Relaxed surfaces of C5Ta8Nb2Hg4 (R-3m)

Miller indices refer to the conventional cell with roughly a = 3.1 Å, c = 107.2 Å. A slab's termination, or an adsorbate's site, needn't be the most stable one. Unless it was free, the lattice is the bulk crystal's, which may come from another functional.

A (1 0 -1 13) slab (20 C, 16 Hg, 8 Nb and 32 Ta atoms), relaxed in r2SCAN with the first 34 atoms held:
76
Lattice="3.1269 0 0 -1.5635 37.568 0 0 0 27.3316" pbc="T T F"
Ta 1.563 25.046 11.525
C 1.563 1.749 11.584
Ta 0 27.643 11.621
Hg 0 14.888 12.015
Nb 0 3.203 12.056
Nb 1.563 17.448 12.123
C 1.563 29.109 12.089
Hg 1.563 5.763 12.164
C 0 18.902 12.595
Ta 0 30.576 12.557
Ta 1.563 33.172 12.654
Hg 0 12.15 12.915
Ta 1.563 20.345 13.071
C 0 34.639 13.122
Ta 0 22.963 13.16
C 1.563 24.426 13.629
Ta 1.563 36.102 13.591
Ta 1.563 1.151 13.681
Hg 0 9.347 13.836
Ta 0 25.892 14.097
C 0 2.595 14.156
Ta 1.563 28.488 14.194
Nb 1.563 4.049 14.628
Hg 1.563 15.734 14.587
Hg 0 6.609 14.737
Nb 0 18.294 14.695
C 0 29.955 14.662
Ta 1.563 31.422 15.13
C 1.563 19.748 15.167
Ta 0 34.018 15.226
Hg 1.563 12.996 15.487
Ta 0 21.191 15.643
Ta 1.563 23.808 15.733
C 1.563 35.484 15.694
C 0 17.446 7.573
Ta 1.564 18.716 7.954
Ta 0 21.342 8.189
C 1.563 22.803 8.39
Ta 0 24.168 9.006
Ta 1.563 26.818 9.189
Hg 1.564 14.086 9.253
Nb 0 16.65 9.38
C 0 28.295 9.397
C 1.563 18.045 9.997
Ta 1.564 29.681 10.016
Hg 1.565 11.275 10.081
Ta 0 32.344 10.222
C 1.563 33.821 10.428
Ta 0 19.507 10.518
Ta 1.563 22.124 10.628
Hg 1.564 8.416 11.039
Ta 0 35.208 11.049
C 0 23.589 11.079
Ta 0 0.3 11.267
Ta 0 36.954 16.121
Ta 0 1.999 16.231
C 0.001 25.23 16.323
Ta 1.564 26.708 16.53
Hg 1.562 10.301 16.6
C 1.563 3.455 16.701
Ta 0 29.381 16.736
Nb 1.564 19.088 17.145
Nb -0.001 4.953 17.211
Hg 1.562 7.565 17.309
C 1.564 30.769 17.354
Hg 0.001 16.612 17.499
Ta 0.001 32.25 17.561
Ta 1.563 34.913 17.761
Hg 0.002 13.818 18.312
C 0 36.294 18.364
Ta 0 0.198 18.549
Ta 1.563 2.858 18.748
C 0 4.184 19.418
Hg 0.001 10.948 19.445
Nb 1.563 5.624 19.569
Hg 0 8.079 20.198

A (1 0 -1 13) slab (20 C, 16 Hg, 8 Nb and 32 Ta atoms), relaxed in r2SCAN with the first 30 atoms held:
76
Lattice="3.1269 0 0 -1.5635 37.568 0 0 0 24.7593" pbc="T T F"
Ta 1.563 26.738 10.529
C 1.563 3.441 10.588
Ta 0 29.334 10.626
Hg 0 16.579 11.019
Nb 0 4.895 11.06
Nb 1.563 19.14 11.127
C 1.563 30.801 11.093
Hg 1.563 7.455 11.168
C 0 20.594 11.599
Ta 0 32.268 11.561
Ta 1.563 34.864 11.658
Hg 0 13.842 11.919
Ta 1.563 22.037 12.075
C 0 36.33 12.126
Ta 0 24.654 12.164
Ta 0 0.226 12.595
C 1.563 26.118 12.633
Ta 1.563 2.843 12.685
Hg 0 11.038 12.841
Ta 0 27.584 13.101
C 0 4.286 13.16
Ta 1.563 30.18 13.198
Nb 1.563 5.741 13.632
Hg 1.563 17.425 13.591
Hg 0 8.301 13.741
Nb 0 19.985 13.699
C 0 31.647 13.666
Ta 1.563 33.114 14.134
C 1.563 21.44 14.172
Ta 0 35.71 14.23
Hg 0.004 9.106 7.507
C 1.563 24.583 7.648
Ta 1.563 36.123 7.581
Ta 1.563 0.999 7.706
C 0 2.475 7.906
Ta 0 25.841 7.953
Hg 1.564 15.902 8.182
Ta 1.564 28.506 8.221
Hg 0 6.344 8.393
C 0 29.978 8.404
Nb 1.563 3.858 8.468
Nb 0.001 18.374 8.729
C 1.564 19.805 8.898
Hg 1.567 13.054 8.964
Ta 1.564 31.366 9.017
Ta 0 33.989 9.124
Ta 1.563 23.822 9.528
Ta 0.001 21.149 9.555
C 1.564 35.449 9.577
C 0 25.258 10.039
Ta 0.001 36.92 10.046
Hg 1.566 10.201 10.081
Ta 0 1.976 10.162
Ta 0 22.904 14.598
Hg 1.561 14.679 14.679
Ta 1.563 25.528 14.713
C 1.563 37.19 14.72
Ta 1.564 1.059 15.231
Ta -0.001 3.732 15.204
C 0 26.999 15.183
Ta 1.563 28.459 15.635
Ta 0 31.082 15.743
Hg 1.56 11.826 15.795
C 1.563 5.075 15.862
Nb -0.001 6.506 16.031
Nb 1.564 21.023 16.292
Hg 0 18.536 16.366
C 1.563 32.47 16.356
Ta 0 33.942 16.539
Hg 1.563 8.978 16.577
Ta 1.563 36.607 16.807
C 0 22.405 16.853
C 1.563 0.297 17.111
Ta 1.564 23.881 17.053
Ta 0 26.325 17.179
Hg -0.004 15.774 17.252
